Relaxed point defects in LaScSe3 (Pnma)

Each is one defect in a periodic cell, named by the atoms that it adds and removes. Nearby atoms may have rearranged, and its site needn't be the most stable one. Unless it was free, the lattice is the bulk crystal's, which may come from another functional.

Zr in place of one Sc atom (La32Sc31Se96Zr, charge +1), relaxed in r2SCAN:
160
Lattice="8.5083 0 14.1283 8.5083 0 -14.1283 8.5083 16.433 0" pbc="T T T"
Sc 14.133 11.289 -13.388
Se 12.6 9.242 -12.51
La 9.239 1.026 -11.673
Se 15.394 11.302 -11.084
Se 15.394 15.41 -11.075
Se 11.141 3.083 -10.119
Se 11.142 7.191 -10.117
La 13.479 5.143 -9.521
La 13.487 9.244 -9.524
La 13.483 13.349 -9.523
Se 8.345 1.027 -8.69
Se 8.343 5.137 -8.689
Se 16.851 13.351 -8.689
Sc 9.871 3.084 -7.817
Sc 9.874 7.194 -7.812
Sc 18.379 15.403 -7.815
Se 14.092 3.082 -7.282
Se 14.091 7.19 -7.281
Se 14.091 11.297 -7.284
Se 14.09 15.404 -7.284
Se 11.43 1.028 -6.854
Se 11.43 5.137 -6.856
Se 11.43 9.244 -6.853
Se 11.43 13.35 -6.856
Sc 7.141 1.026 -6.328
Sc 7.139 5.14 -6.326
Sc 15.645 5.139 -6.321
Sc 15.646 9.244 -6.323
Sc 15.647 13.347 -6.326
Se 8.67 3.079 -5.447
Se 8.673 7.189 -5.446
Se 17.179 7.19 -5.447
Se 17.181 11.298 -5.446
Se 17.178 15.408 -5.446
La 12.056 3.092 -4.643
La 12.035 7.191 -4.613
La 12.039 11.291 -4.613
La 12.03 15.401 -4.618
La 20.569 15.398 -4.644
Se 5.864 1.028 -4.026
Se 14.387 1.027 -4.013
Se 5.869 5.14 -4.022
Se 14.38 5.126 -4.011
Se 14.381 9.242 -4.017
Se 14.376 13.348 -4.022
Se 10.124 1.028 -3.055
Se 10.129 9.243 -3.051
Se 18.637 9.244 -3.051
Se 10.132 13.347 -3.055
Se 18.635 13.365 -3.05
Se 10.127 5.123 -3.05
La 7.732 3.093 -2.481
La 16.33 3.079 -2.471
La 7.788 7.191 -2.465
La 16.296 7.196 -2.469
La 7.789 11.292 -2.469
La 16.298 11.299 -2.464
La 16.24 15.397 -2.48
Se 4.416 3.084 -1.628
Se 12.911 3.06 -1.622
Se 12.922 7.189 -1.626
Se 12.929 11.299 -1.624
Se 21.431 11.297 -1.625
Se 12.924 15.403 -1.628
Se 21.42 15.428 -1.622
Sc 2.888 1.027 -0.743
Zr 11.376 1.028 -0.726
Sc 11.388 5.165 -0.745
Sc 19.9 9.234 -0.744
Sc 11.393 9.252 -0.744
Sc 11.394 13.348 -0.745
Sc 19.897 13.322 -0.748
Se 7.157 1.028 -0.23
Se 15.693 1.027 -0.227
Se 7.186 5.125 -0.22
Se 15.682 5.133 -0.237
Se 7.177 9.243 -0.223
Se 15.686 9.245 -0.224
Se 7.174 13.354 -0.236
Se 15.694 13.364 -0.22
Se 9.835 3.052 0.222
Se 18.351 3.082 0.215
Se 9.837 7.187 0.218
Se 18.343 7.186 0.215
Se 9.835 11.3 0.215
Se 18.345 11.3 0.218
Se 9.843 15.404 0.215
Se 18.344 15.436 0.221
Sc 5.615 3.082 0.739
Sc 14.165 3.104 0.741
Sc 5.623 7.188 0.738
Sc 14.133 7.198 0.739
Sc 14.134 11.3 0.74
Sc 14.123 15.406 0.739
Sc 22.673 15.384 0.743
Se 4.085 1.028 1.622
Se 12.617 1.028 1.611
Se 4.09 5.138 1.618
Se 12.599 5.13 1.61
Se 12.601 9.246 1.617
Se 12.599 13.35 1.618
Se 21.106 13.358 1.61
La 9.169 1.026 2.508
La 9.226 5.149 2.478
La 17.745 5.137 2.46
La 9.227 9.248 2.459
La 17.736 9.237 2.459
La 9.237 13.35 2.46
La 17.735 13.34 2.477
Se 6.882 3.086 3.049
Se 6.89 7.19 3.044
Se 15.393 7.184 3.044
Se 15.4 11.297 3.045
Se 15.391 15.402 3.047
Se 15.395 3.078 3.052
Se 11.134 3.072 3.997
Se 11.141 7.188 4.008
Se 11.141 11.296 4.01
Se 19.648 11.299 4.008
Se 11.141 15.404 4.01
Se 19.644 15.416 3.999
La 4.967 1.028 4.608
La 13.484 1.031 4.63
La 13.483 5.136 4.605
La 13.486 9.244 4.603
La 13.48 13.347 4.606
Se 8.341 5.136 5.443
Se 8.34 9.243 5.439
Se 16.848 9.243 5.439
Se 16.849 13.352 5.442
Se 8.335 1.027 5.451
Sc 9.876 3.085 6.313
Sc 9.874 7.192 6.317
Sc 9.874 11.293 6.315
Sc 18.382 11.295 6.316
Sc 18.384 15.402 6.314
Se 14.09 3.084 6.846
Se 14.091 7.19 6.843
Se 14.091 11.297 6.846
Se 14.093 15.405 6.847
Se 11.429 1.027 7.27
Se 11.43 5.136 7.271
Se 11.43 9.243 7.276
Se 11.431 13.35 7.273
Sc 7.138 1.027 7.811
Sc 15.646 9.243 7.806
Sc 15.645 13.348 7.808
Se 8.675 3.082 8.677
Se 17.179 11.297 8.681
Se 17.184 15.404 8.678
La 12.033 3.086 9.51
La 12.038 7.192 9.515
La 12.034 11.297 9.517
Se 14.38 9.245 10.111
Se 14.381 13.362 10.118
Se 10.138 1.027 11.073
Se 10.131 5.139 11.074
La 16.332 15.407 11.658
Se 12.928 7.188 12.504
Sc 11.393 5.139 13.383

Zr in place of one Sc atom (La16Sc15Se48Zr, charge +1), loosely relaxed in HSE06:
80
Lattice="8.5083 -8.2165 0 8.5083 8.2165 0 0 0 14.1283" pbc="T T T"
Se 9.839 -5.177 0.21
Se 1.328 -0.991 0.214
Se 9.845 -1.037 0.211
Se 9.845 3.089 0.203
Sc 5.612 -5.14 0.738
Sc 5.661 -1.049 0.74
Sc 14.121 -1.023 0.739
Sc 5.661 3.104 0.742
Se 4.089 -3.066 1.619
Se 12.595 -3.092 1.617
Se 4.095 1.027 1.599
Se 12.59 1.027 1.628
La 9.163 -7.191 2.509
La 9.236 -3.081 2.48
La 9.238 1.029 2.455
La 9.238 5.119 2.479
Se 6.881 -5.125 3.042
Se 15.388 -1.035 3.046
Se 6.891 -1.023 3.053
Se 6.89 3.079 3.055
Se 11.13 -5.153 4.004
Se 2.626 -1.017 4.003
Se 11.141 -1.033 4.011
Se 11.14 3.081 4.01
La 4.974 -3.084 4.62
La 13.48 -3.089 4.616
La 4.985 1.034 4.639
La 13.48 1.034 4.623
Se 8.329 -7.192 5.445
Se 8.337 -3.083 5.437
Se 8.337 1.024 5.437
Se 8.333 5.133 5.44
Sc 9.866 -5.135 6.315
Sc 1.359 -1.03 6.314
Sc 9.872 -1.027 6.315
Sc 9.872 3.08 6.313
Se 5.582 -5.131 6.865
Se 5.591 -1.027 6.865
Se 14.089 -1.033 6.857
Se 5.592 3.08 6.869
Se 11.437 -3.088 7.255
Se 2.927 1.026 7.255
Se 11.434 1.026 7.258
Se 11.434 5.14 7.259
Sc 7.152 -3.087 7.809
Sc 7.164 1.026 7.818
Sc 15.645 1.025 7.808
Sc 7.148 5.139 7.813
Se 8.677 -5.145 8.693
Se 8.691 -1.034 8.69
Se 8.693 3.09 8.688
Se 8.681 7.199 8.691
La 3.557 -1.028 9.476
La 12.032 -1.032 9.5
La 3.546 3.08 9.478
La 12.027 3.081 9.502
Se 5.874 -3.065 10.115
Se 5.889 1.029 10.113
Se 14.371 1.03 10.107
Se 5.873 5.123 10.119
Se 10.133 -3.105 11.082
Se 1.62 1.023 11.076
Se 10.143 1.025 11.077
Se 10.136 5.152 11.082
La 7.737 -5.134 11.649
La 7.739 7.19 11.648
La 7.833 -1.021 11.664
La 7.835 3.077 11.663
Se 4.418 -1.002 12.503
Se 12.929 -1.038 12.493
Se 4.414 3.049 12.505
Se 12.927 3.087 12.491
Sc 11.398 -3.065 13.384
Zr 2.875 1.023 13.392
Sc 11.403 1.025 13.386
Sc 11.401 5.118 13.385
Se 7.192 -3.093 13.902
Se 7.196 1.028 13.913
Se 15.667 1.027 13.905
Se 7.191 5.145 13.9

Zr in place of one Sc atom (La16Sc15Se48Zr, atomic moments summing to 0.5 μB), relaxed in HSE06:
80
Lattice="8.5083 -8.2165 0 8.5083 8.2165 0 0 0 14.1283" pbc="T T T"
Se 9.834 -5.154 0.21
Se 1.325 -1.017 0.21
Se 9.845 -1.035 0.201
Se 9.845 3.084 0.198
Sc 5.615 -5.137 0.73
Sc 5.657 -1.043 0.724
Sc 14.122 -1.026 0.729
Sc 5.655 3.095 0.722
Se 4.092 -3.066 1.609
Se 12.599 -3.096 1.609
Se 4.109 1.025 1.601
Se 12.591 1.027 1.616
La 9.22 1.025 2.441
La 9.151 -7.195 2.464
La 9.219 -3.092 2.46
La 9.218 5.132 2.459
Se 6.865 -5.128 3.044
Se 6.884 -1.026 3.042
Se 15.373 -1.036 3.043
Se 6.881 3.078 3.044
Se 11.136 -5.152 3.997
Se 2.628 -1.017 3.997
Se 11.133 -1.036 3.998
Se 11.135 3.083 3.999
La 4.957 -3.077 4.601
La 13.467 -3.082 4.6
La 4.97 1.027 4.625
La 13.464 1.027 4.602
Se 8.333 -7.192 5.437
Se 8.34 -3.085 5.433
Se 8.339 1.024 5.432
Se 8.34 5.135 5.433
Sc 9.873 -5.139 6.309
Sc 1.365 -1.028 6.309
Sc 9.875 -1.029 6.309
Sc 9.875 3.079 6.308
Se 5.578 -5.133 6.851
Se 5.59 -1.028 6.859
Se 14.086 -1.032 6.852
Se 5.591 3.079 6.858
Se 11.434 -3.089 7.256
Se 2.926 1.026 7.259
Se 11.433 1.026 7.255
Se 11.434 5.139 7.255
Sc 7.145 -3.089 7.8
Sc 7.158 1.026 7.807
Sc 15.642 1.026 7.798
Sc 7.144 5.14 7.801
Se 8.675 -5.144 8.68
Se 8.687 -1.035 8.679
Se 8.687 3.088 8.679
Se 8.676 7.197 8.68
La 3.574 -1.029 9.489
La 12.045 -1.034 9.506
La 3.567 3.076 9.492
La 12.042 3.08 9.507
Se 5.879 -3.072 10.112
Se 5.893 1.027 10.111
Se 14.377 1.027 10.105
Se 5.878 5.127 10.112
Se 10.14 -3.106 11.073
Se 1.617 1.022 11.071
Se 10.149 1.024 11.067
Se 10.142 5.153 11.072
La 7.758 7.187 11.648
La 7.76 -5.131 11.65
La 7.841 -1.019 11.665
La 7.843 3.076 11.665
Se 4.416 -1.006 12.497
Se 12.925 -1.036 12.492
Se 4.411 3.052 12.497
Se 12.926 3.083 12.493
Sc 11.396 -3.081 13.383
Zr 2.854 1.02 13.411
Sc 11.399 1.024 13.383
Sc 11.398 5.128 13.384
Se 7.185 -3.091 13.898
Se 7.195 1.027 13.907
Se 15.668 1.025 13.902
Se 7.183 5.142 13.898

Sb in place of one Sc atom (La16SbSc15Se48), loosely relaxed in r2SCAN:
80
Lattice="8.5083 -8.2165 0 8.5083 8.2165 0 0 0 14.1283" pbc="T T T"
Se 9.789 -5.018 0.211
Se 1.285 -1.143 0.212
Se 9.839 -0.999 0.239
Se 9.841 3.051 0.236
Sc 5.644 -5.135 0.75
Sc 14.154 -1.029 0.749
Sc 5.631 -1.032 0.775
Sc 5.63 3.082 0.772
Se 4.101 -3.092 1.638
Se 12.611 -3.069 1.638
Se 12.633 1.027 1.633
Se 4.133 1.025 1.709
La 9.288 -7.192 2.423
La 9.263 -3.06 2.489
La 9.237 1.027 2.475
La 9.254 5.118 2.484
Se 6.922 -5.137 3.043
Se 15.428 -1.023 3.044
Se 6.903 -1.031 3.068
Se 6.911 3.091 3.059
Se 11.15 -5.125 4.029
Se 2.646 -1.047 4.033
Se 11.15 -1.017 4.04
Se 11.149 3.064 4.038
La 4.989 -3.097 4.607
La 13.496 -3.076 4.611
La 4.991 1.023 4.641
La 13.519 1.03 4.597
Se 8.361 -7.193 5.424
Se 8.352 -3.075 5.452
Se 8.339 1.026 5.462
Se 8.357 5.119 5.452
Sc 9.872 -5.135 6.318
Sc 1.364 -1.033 6.32
Sc 9.877 -1.019 6.343
Sc 9.882 3.069 6.344
Se 5.598 -5.141 6.846
Se 14.108 -1.027 6.842
Se 5.595 -1.035 6.865
Se 5.592 3.089 6.863
Se 11.43 -3.075 7.282
Se 2.925 1.025 7.264
Se 11.434 1.022 7.3
Se 11.434 5.127 7.285
Sc 7.149 -3.087 7.807
Sc 7.14 1.026 7.831
Sc 15.658 1.024 7.791
Sc 7.152 5.137 7.809
Se 8.677 -5.136 8.686
Se 8.668 -1.025 8.704
Se 8.669 3.079 8.705
Se 8.673 7.187 8.687
La 3.54 -1.04 9.493
La 12.025 -1.024 9.539
La 3.539 3.088 9.492
La 12.028 3.069 9.54
Se 5.873 -3.091 10.107
Se 5.857 1.028 10.128
Se 14.386 1.027 10.095
Se 5.873 5.145 10.105
Se 1.586 1.036 10.984
Se 10.126 -3.072 11.087
Se 10.124 1.025 11.108
Se 10.128 5.123 11.087
La 7.752 -5.119 11.664
La 7.789 -1.026 11.682
La 7.789 3.084 11.685
La 7.753 7.179 11.667
Se 4.444 -1.114 12.492
Se 12.939 -1.01 12.514
Se 12.938 3.061 12.514
Se 4.443 3.167 12.488
Sb 2.887 1.031 13.317
Sc 11.382 -3.051 13.404
Sc 11.408 1.026 13.408
Sc 11.381 5.107 13.406
Se 7.157 -3.061 13.902
Se 7.137 1.026 13.899
Se 15.733 1.027 13.915
Se 7.16 5.117 13.903

Sb in place of one Sc atom (La16SbSc15Se48), relaxed in HSE06:
80
Lattice="8.5083 -8.2165 0 8.5083 8.2165 0 0 0 14.1283" pbc="T T T"
Se 9.775 -5.016 0.204
Se 1.27 -1.146 0.205
Se 9.836 -1.003 0.235
Se 9.837 3.054 0.233
Sc 5.642 -5.134 0.747
Sc 14.151 -1.03 0.747
Sc 5.628 -1.028 0.777
Sc 5.627 3.08 0.777
Se 4.099 -3.093 1.641
Se 12.608 -3.067 1.64
Se 12.63 1.028 1.633
Se 4.132 1.025 1.712
La 9.295 -7.191 2.423
La 9.259 -3.058 2.487
La 9.238 1.024 2.474
La 9.252 5.113 2.485
Se 6.92 -5.135 3.043
Se 15.427 -1.024 3.045
Se 6.905 -1.03 3.07
Se 6.913 3.089 3.064
Se 11.152 -5.125 4.03
Se 2.647 -1.047 4.033
Se 11.157 -1.016 4.036
Se 11.156 3.062 4.035
La 4.992 -3.092 4.611
La 13.5 -3.081 4.615
La 4.994 1.023 4.644
La 13.523 1.029 4.602
Se 8.357 -7.193 5.426
Se 8.346 -3.077 5.453
Se 8.34 1.025 5.457
Se 8.349 5.122 5.454
Sc 9.874 -5.134 6.32
Sc 1.366 -1.033 6.322
Sc 9.878 -1.02 6.338
Sc 9.881 3.071 6.338
Se 14.102 -1.028 6.848
Se 5.59 -5.14 6.853
Se 5.587 -1.036 6.874
Se 5.584 3.09 6.872
Se 11.436 -3.073 7.28
Se 2.933 1.026 7.263
Se 11.437 1.024 7.294
Se 11.439 5.125 7.283
Sc 7.147 -3.086 7.81
Sc 7.142 1.026 7.825
Sc 15.658 1.024 7.795
Sc 7.15 5.136 7.812
Se 8.681 -5.136 8.69
Se 8.673 -1.025 8.702
Se 8.675 3.079 8.703
Se 8.677 7.188 8.69
La 3.542 -1.039 9.491
La 12.024 -1.022 9.535
La 3.539 3.088 9.488
La 12.027 3.07 9.536
Se 5.872 -3.087 10.114
Se 5.86 1.03 10.122
Se 14.386 1.028 10.103
Se 5.869 5.14 10.112
Se 1.579 1.036 10.97
Se 10.128 -3.075 11.086
Se 10.13 1.024 11.1
Se 10.13 5.126 11.087
La 7.747 -5.114 11.665
La 7.793 -1.021 11.683
La 7.795 3.078 11.683
La 7.749 7.173 11.668
Se 4.447 -1.104 12.493
Se 12.939 -1.012 12.511
Se 12.939 3.062 12.511
Se 4.448 3.157 12.49
Sb 2.884 1.03 13.303
Sc 11.384 -3.055 13.406
Sc 11.406 1.026 13.407
Sc 11.385 5.109 13.408
Se 7.159 -3.059 13.901
Se 7.148 1.028 13.909
Se 15.735 1.027 13.914
Se 7.16 5.113 13.901

Hf in place of one La atom (HfLa15Sc16Se48, charge +1), loosely relaxed in r2SCAN:
80
Lattice="8.5083 -8.2165 0 8.5083 8.2165 0 0 0 14.1283" pbc="T T T"
Se 9.809 -1.048 0.235
Se 9.814 3.097 0.237
Se 9.859 -5.404 0.617
Se 1.35 -0.763 0.62
Sc 5.635 -5.187 0.731
Sc 5.716 -1.159 0.698
Sc 14.143 -0.982 0.728
Sc 5.714 3.204 0.698
Se 4.104 -3.075 1.597
Se 12.613 -3.089 1.596
Se 4.305 1.025 1.629
Se 12.567 1.025 1.592
La 9.157 -3.16 2.518
Hf 1.87 1.025 2.491
La 9.268 1.019 2.469
La 9.16 5.215 2.521
Se 6.937 -1.052 3.029
Se 6.944 3.105 3.025
Se 6.772 -5.112 3.064
Se 15.274 -1.049 3.066
Se 11.117 -1.07 3.995
Se 11.109 3.114 3.992
Se 11.271 -5.219 4.053
Se 2.77 -0.951 4.056
La 13.483 1.036 4.536
La 5.038 -3.126 4.567
La 13.548 -3.053 4.567
La 5.22 1.032 4.7
Se 8.428 -7.195 5.279
Se 8.368 -3.133 5.442
Se 8.368 5.178 5.442
Se 8.349 1.024 5.454
Sc 9.876 -5.196 6.337
Sc 9.881 -1.054 6.301
Sc 1.367 -0.974 6.334
Sc 9.884 3.104 6.302
Se 5.569 -5.142 6.821
Se 14.078 -1.022 6.812
Se 5.627 -1.035 6.868
Se 5.626 3.085 6.872
Se 11.425 -3.12 7.267
Se 2.945 1.023 7.314
Se 11.397 1.024 7.254
Se 11.426 5.17 7.27
Sc 15.634 1.027 7.674
Sc 7.129 -3.107 7.788
Sc 7.129 5.157 7.788
Sc 7.182 1.025 7.865
Se 8.649 -5.174 8.657
Se 8.688 -1.067 8.69
Se 8.688 3.12 8.69
Se 8.648 7.228 8.656
La 3.504 -1.022 9.545
La 11.961 -1.049 9.487
La 3.501 3.066 9.547
La 11.963 3.092 9.486
Se 14.29 1.026 9.971
Se 5.837 -3.068 10.087
Se 5.883 1.025 10.145
Se 5.835 5.118 10.086
Se 10.057 -3.169 11.135
Se 1.581 1.02 11.122
Se 10.093 1.02 11.074
Se 10.059 5.211 11.134
La 7.592 -5.175 11.531
La 7.585 7.225 11.531
La 7.814 -1.042 11.653
La 7.821 3.092 11.655
Se 12.85 -1.059 12.476
Se 12.854 3.099 12.478
Se 4.356 -1.058 12.554
Se 4.352 3.1 12.556
Sc 11.359 -3.039 13.417
Sc 2.876 1.019 13.37
Sc 11.354 1.022 13.378
Sc 11.366 5.082 13.414
Se 15.577 1.027 13.683
Se 7.241 -3.186 13.876
Se 7.159 1.025 13.887
Se 7.243 5.233 13.878

Hf in place of one La atom (HfLa15Sc16Se48, charge +1), relaxed in HSE06:
80
Lattice="8.5083 -8.2165 0 8.5083 8.2165 0 0 0 14.1283" pbc="T T T"
Se 9.803 -1.047 0.227
Se 9.806 3.094 0.228
Se 9.858 -5.404 0.621
Se 1.349 -0.763 0.625
Sc 5.632 -5.186 0.727
Sc 5.717 -1.16 0.698
Sc 14.14 -0.984 0.726
Sc 5.714 3.206 0.698
Se 4.101 -3.077 1.597
Se 12.609 -3.086 1.596
Se 4.315 1.025 1.633
Se 12.563 1.025 1.593
La 9.159 -3.159 2.519
Hf 1.875 1.025 2.5
La 9.273 1.021 2.466
La 9.162 5.212 2.52
Se 6.939 -1.05 3.028
Se 6.944 3.103 3.025
Se 6.761 -5.102 3.068
Se 15.266 -1.061 3.068
Se 11.119 -1.07 3.995
Se 11.113 3.115 3.993
Se 11.279 -5.213 4.057
Se 2.775 -0.956 4.059
La 13.485 1.033 4.537
La 5.041 -3.118 4.569
La 13.551 -3.058 4.567
La 5.223 1.032 4.7
Se 8.426 -7.196 5.282
Se 8.365 -3.131 5.444
Se 8.365 5.176 5.443
Se 8.347 1.023 5.453
Sc 9.878 -5.195 6.337
Sc 9.883 -1.053 6.302
Sc 1.368 -0.975 6.336
Sc 9.884 3.102 6.303
Se 5.565 -5.142 6.824
Se 14.074 -1.022 6.816
Se 5.623 -1.033 6.873
Se 5.622 3.083 6.878
Se 11.433 -3.119 7.265
Se 2.954 1.023 7.31
Se 11.404 1.024 7.253
Se 11.433 5.168 7.266
Sc 15.637 1.026 7.678
Sc 7.13 -3.105 7.79
Sc 7.129 5.156 7.79
Sc 7.186 1.025 7.864
Se 8.653 -5.172 8.656
Se 8.695 -1.067 8.691
Se 8.693 3.12 8.691
Se 8.651 7.225 8.656
La 3.498 -1.022 9.543
La 11.959 -1.048 9.487
La 3.496 3.067 9.545
La 11.961 3.091 9.485
Se 14.285 1.024 9.969
Se 5.832 -3.064 10.086
Se 5.879 1.025 10.142
Se 5.829 5.115 10.084
Se 10.055 -3.166 11.134
Se 1.579 1.021 11.125
Se 10.094 1.022 11.073
Se 10.057 5.209 11.133
La 7.58 -5.172 11.523
La 7.575 7.22 11.523
La 7.813 -1.038 11.653
La 7.819 3.09 11.654
Se 12.853 -1.059 12.472
Se 12.855 3.1 12.474
Se 4.356 -1.059 12.554
Se 4.353 3.1 12.555
Sc 11.361 -3.037 13.415
Sc 2.877 1.02 13.378
Sc 11.358 1.022 13.376
Sc 11.365 5.081 13.414
Se 15.568 1.025 13.669
Se 7.248 -3.187 13.877
Se 7.165 1.026 13.895
Se 7.249 5.234 13.877

Hf in place of one La atom (HfLa15Sc16Se48, atomic moments summing to 0.4 μB), relaxed in HSE06:
80
Lattice="8.5083 -8.2165 0 8.5083 8.2165 0 0 0 14.1283" pbc="T T T"
Se 9.807 -1.048 0.228
Se 9.807 3.095 0.23
Se 9.86 -5.401 0.634
Se 1.354 -0.768 0.633
Sc 5.64 -5.185 0.725
Sc 5.717 -1.156 0.695
Sc 14.148 -0.983 0.726
Sc 5.715 3.203 0.694
Se 4.106 -3.082 1.592
Se 12.614 -3.085 1.591
Se 4.305 1.023 1.64
Se 12.566 1.025 1.588
La 9.145 -3.16 2.522
Hf 1.857 1.026 2.517
La 9.256 1.024 2.466
La 9.148 5.208 2.523
Se 6.938 -1.047 3.029
Se 6.934 3.1 3.03
Se 6.754 -5.105 3.079
Se 15.268 -1.061 3.074
Se 11.111 -1.068 3.987
Se 11.115 3.114 3.989
Se 11.284 -5.202 4.05
Se 2.771 -0.966 4.051
La 13.466 1.023 4.533
La 5.03 -3.1 4.564
La 13.538 -3.049 4.564
La 5.198 1.022 4.699
Se 8.433 -7.196 5.28
Se 8.364 -3.13 5.449
Se 8.362 5.174 5.448
Se 8.342 1.023 5.456
Sc 9.889 -5.193 6.336
Sc 9.887 -1.051 6.303
Sc 1.38 -0.98 6.336
Sc 9.887 3.099 6.305
Se 5.572 -5.143 6.809
Se 14.079 -1.022 6.815
Se 5.625 -1.034 6.876
Se 5.625 3.084 6.872
Se 11.431 -3.117 7.266
Se 2.952 1.023 7.312
Se 11.403 1.025 7.254
Se 11.431 5.162 7.265
Sc 15.637 1.027 7.676
Sc 7.126 -3.103 7.791
Sc 7.126 5.155 7.793
Sc 7.178 1.026 7.863
Se 8.654 -5.171 8.648
Se 8.654 7.223 8.65
Se 8.695 -1.065 8.687
Se 8.693 3.118 8.688
La 3.513 -1.027 9.547
La 11.978 -1.047 9.493
La 3.513 3.07 9.546
La 11.983 3.092 9.491
Se 14.295 1.024 9.977
Se 5.834 -3.065 10.094
Se 5.879 1.026 10.149
Se 5.832 5.114 10.093
Se 10.061 -3.165 11.129
Se 1.58 1.022 11.121
Se 10.097 1.022 11.066
Se 10.064 5.208 11.128
La 7.594 -5.169 11.515
La 7.589 7.219 11.514
La 7.831 -1.037 11.649
La 7.836 3.09 11.652
Se 12.852 -1.053 12.478
Se 12.854 3.099 12.478
Se 4.347 -1.055 12.557
Se 4.347 3.095 12.557
Sc 11.36 -3.04 13.416
Sc 2.863 1.021 13.389
Sc 11.352 1.023 13.377
Sc 11.36 5.082 13.418
Se 15.562 1.023 13.657
Se 7.244 -3.186 13.873
Se 7.158 1.024 13.896
Se 7.242 5.235 13.87

W in place of one La atom (La15Sc16Se48W, charge +3), loosely relaxed in r2SCAN:
80
Lattice="8.5083 -8.2165 0 8.5083 8.2165 0 0 0 14.1283" pbc="T T T"
Se 9.816 -1.052 0.242
Se 9.818 3.097 0.24
Sc 5.821 -1.294 0.648
Sc 5.821 3.338 0.648
Se 9.94 -5.496 0.734
Se 1.443 -0.671 0.725
Sc 5.661 -5.219 0.775
Sc 14.174 -0.952 0.776
Se 4.495 1.018 1.482
Se 4.09 -3.055 1.583
Se 12.604 -3.107 1.582
Se 12.584 1.024 1.614
W 2.298 1.023 2.208
La 9.243 1.025 2.485
La 9.132 -3.165 2.584
La 9.133 5.22 2.582
Se 6.879 -1.037 3.036
Se 6.885 3.092 3.036
Se 6.737 -5.087 3.113
Se 15.253 -1.073 3.111
Se 11.184 -5.372 3.984
Se 11.074 -1.089 3.973
Se 2.655 -0.787 3.99
Se 11.074 3.132 3.974
La 4.971 -3.101 4.585
La 13.488 -3.057 4.585
La 13.485 1.025 4.58
La 5.193 1.03 4.794
Se 8.268 -7.188 5.405
Se 8.314 -3.124 5.452
Se 8.31 1.022 5.465
Se 8.313 5.167 5.453
Sc 9.791 -5.234 6.331
Sc 9.852 -1.059 6.285
Sc 1.274 -0.941 6.332
Sc 9.852 3.104 6.285
Se 5.507 -5.108 6.865
Se 14.019 -1.054 6.866
Se 5.593 -1.026 6.904
Se 5.597 3.077 6.903
Se 11.384 -3.155 7.211
Se 11.377 1.025 7.225
Se 11.378 5.204 7.21
Se 2.899 1.022 7.295
Sc 15.569 1.026 7.728
Sc 7.096 -3.102 7.81
Sc 7.098 5.153 7.814
Sc 7.189 1.026 7.901
Se 8.621 -5.159 8.664
Se 8.688 -1.076 8.687
Se 8.687 3.125 8.688
Se 8.622 7.217 8.666
La 11.953 -1.052 9.446
La 11.951 3.098 9.442
La 3.513 -1.034 9.495
La 3.506 3.08 9.498
Se 14.253 1.026 10.018
Se 5.822 -3.057 10.118
Se 5.816 5.102 10.114
Se 5.868 1.025 10.167
Se 10.088 -3.163 11.135
Se 1.568 1.027 11.078
Se 10.117 1.021 11.073
Se 10.09 5.203 11.131
La 7.576 -5.179 11.489
La 7.568 7.224 11.49
La 7.857 -1.031 11.62
La 7.861 3.076 11.623
Se 12.922 -0.98 12.49
Se 12.922 3.019 12.489
Se 4.351 -1.093 12.574
Se 4.353 3.138 12.576
Sc 2.924 1.024 13.222
Sc 11.433 -2.907 13.367
Sc 11.341 1.02 13.404
Sc 11.436 4.947 13.362
Se 15.742 1.022 13.755
Se 7.32 -3.265 13.889
Se 7.172 1.023 13.884
Se 7.323 5.31 13.891

W in place of one La atom (La15Sc16Se48W, charge +1, atomic moments summing to 1.8 μB), relaxed in r2SCAN:
80
Lattice="8.5083 -8.2165 0 8.5083 8.2165 0 0 0 14.1283" pbc="T T T"
Se 9.819 -1.058 0.229
Se 9.819 3.104 0.23
Se 1.355 -0.73 0.65
Se 9.861 -5.441 0.652
Sc 5.755 -1.21 0.679
Sc 5.753 3.256 0.678
Sc 5.65 -5.195 0.753
Sc 14.16 -0.975 0.754
Se 4.095 -3.064 1.587
Se 12.602 -3.101 1.586
Se 4.423 1.025 1.574
Se 12.577 1.025 1.6
W 2.097 1.025 2.283
La 9.154 -3.199 2.544
La 9.252 1.021 2.461
La 9.16 5.253 2.544
Se 6.943 -1.066 3.025
Se 6.948 3.12 3.023
Se 6.731 -5.097 3.1
Se 15.24 -1.064 3.099
Se 11.247 -5.304 4.019
Se 11.096 -1.079 3.987
Se 2.736 -0.867 4.02
Se 11.094 3.123 3.989
La 4.983 -3.099 4.575
La 13.494 -3.067 4.572
La 13.486 1.029 4.566
La 5.202 1.029 4.693
Se 8.315 -7.192 5.381
Se 8.353 -3.146 5.449
Se 8.353 5.191 5.449
Se 8.339 1.023 5.452
Sc 9.845 -5.235 6.323
Sc 9.865 -1.065 6.294
Sc 1.334 -0.934 6.322
Sc 9.866 3.113 6.297
Se 5.531 -5.122 6.856
Se 5.617 -1.029 6.872
Se 14.04 -1.044 6.854
Se 5.617 3.08 6.873
Se 11.402 -3.147 7.246
Se 11.386 1.023 7.24
Se 11.401 5.195 7.246
Se 2.936 1.024 7.32
Sc 15.606 1.026 7.714
Sc 7.116 -3.109 7.792
Sc 7.116 5.159 7.794
Sc 7.175 1.024 7.865
Se 8.641 -5.169 8.668
Se 8.686 -1.067 8.688
Se 8.684 3.119 8.688
Se 8.641 7.222 8.669
La 11.96 -1.054 9.464
La 3.49 -1.021 9.545
La 3.486 3.065 9.549
La 11.96 3.098 9.461
Se 14.267 1.025 10.006
Se 5.833 -3.069 10.094
Se 5.878 1.026 10.146
Se 5.832 5.117 10.094
Se 10.069 -3.157 11.133
Se 1.592 1.02 11.142
Se 10.1 1.021 11.073
Se 10.071 5.201 11.132
La 7.59 -5.179 11.517
La 7.59 7.227 11.518
La 7.819 -1.031 11.641
La 7.822 3.083 11.64
Se 12.884 -1.02 12.481
Se 12.882 3.065 12.482
Se 4.373 -1.074 12.55
Se 4.37 3.116 12.551
Sc 11.405 -2.986 13.385
Sc 2.918 1.02 13.395
Sc 11.344 1.023 13.39
Sc 11.404 5.033 13.386
Se 15.644 1.026 13.719
Se 7.272 -3.217 13.875
Se 7.176 1.025 13.887
Se 7.271 5.264 13.875
